Relaxed structures: I-42d MgGeP2(001) on C2/m Al2O3(100)

1 cell of MgGeP2(001) on 2 of Al2O3(100), with [100] along [001]; the film is strained by +1.0% and −2.4% in the plane and +1.0% along its normal. The learned potential PET-MAD placed the film on the substrate, for up to three pairs of terminations. DFT then relaxed up to 6 Å on each side of the interface, with the rest of the substrate held and the rest of the film rigid, and the same atoms of each slab alone.

The strained slab of I-42d MgGeP2(001) alone (7 Ge, 7 Mg and 14 P atoms), relaxed in r2SCAN+rVV10:
28
Lattice="0 5.6097 0 -5.8057 0 0 0 0 32" pbc="T T F"
P -1.192 2.37 6.92
Ge -4.907 1.66 7.782
Mg -2.241 4.547 7.851
P -1.422 1.191 8.762
P -4.195 3.539 9.031
Mg -5.484 5.366 10.158
Ge -2.646 2.477 10.38
P -1.28 3.923 11.594
P -3.898 1.04 11.668
Mg -5.517 2.451 12.967
Ge -2.614 5.256 12.985
P -1.162 0.891 14.315
P -4.065 4.012 14.315
Ge -5.517 5.256 15.646
Mg -2.614 2.452 15.662
P -4.246 1.049 16.988
P -0.981 3.854 16.988
Ge -5.516 2.451 18.331
Mg -2.614 5.256 18.314
P -4.063 3.709 19.637
P -1.129 1.171 19.686
Ge -2.628 2.45 20.937
Mg -5.426 5.261 21.083
P -1.326 3.807 22.287
P -3.882 1.169 22.461
Ge -2.155 5.585 23.464
Mg -5.787 2.348 23.862
P -0.743 0.305 25.075
